Relaxed point defects in Pt2Se3 (C2/m)

Each is one defect in a periodic cell, named by the atoms that it adds and removes. Nearby atoms may have rearranged, and its site needn't be the most stable one. Unless it was free, the lattice is the bulk crystal's, which may come from another functional.

One Se vacancy (Pt20Se29), relaxed in r2SCAN:
49
Lattice="6.5056 0 -8.144 6.8719 9.0497 0.8654 13.0111 -18.0995 -16.288" pbc="T T T"
Se 21.54 -10.898 -20.269
Se 17.725 -12.762 -19.532
Pt 22.876 -9.05 -19.413
Pt 23.038 -5.45 -19.43
Se 15.914 -10.883 -17.171
Se 19.648 -10.713 -17.157
Se 19.648 -7.386 -17.157
Se 15.747 -14.622 -17.134
Pt 17.608 -9.05 -17.059
Pt 17.493 -12.814 -17.02
Pt 13.167 -14.573 -16.431
Pt 19.747 -1.857 -15.478
Pt 15.359 -10.881 -14.661
Pt 15.359 -7.219 -14.661
Se 13.457 -12.7 -14.642
Se 13.42 -9.05 -14.649
Se 17.023 -9.05 -14.569
Se 13.457 -5.399 -14.642
Pt 15.42 -3.579 -14.572
Se 17.089 -1.759 -14.569
Se 17.059 -5.426 -14.523
Pt 9.839 -10.871 -12.14
Pt 9.839 -7.229 -12.14
Se 15.035 -7.201 -12.125
Se 15.173 -3.574 -12.055
Se 15.282 0 -11.997
Se 11.339 -9.05 -11.431
Se 11.219 -5.337 -11.388
Se 11.001 -1.723 -11.321
Se 9.408 -7.216 -9.027
Se 9.242 -3.477 -8.99
Pt 10.987 -5.286 -8.876
Se 12.951 -3.71 -8.948
Pt 10.602 -1.475 -8.893
Se 12.734 0 -8.933
Pt 10.602 1.475 -8.893
Se 12.951 3.71 -8.948
Pt 6.661 -3.526 -8.287
Pt 6.936 0 -8.255
Pt 13.242 1.857 -7.334
Se 7.019 -1.79 -6.439
Se 7.019 1.79 -6.439
Se 10.584 1.759 -6.425
Pt 8.914 3.579 -6.428
Se 10.553 5.426 -6.379
Pt 8.914 0 -6.33
Se 8.668 3.574 -3.911
Se 4.495 1.723 -3.177
Pt 10.027 5.45 -3.142
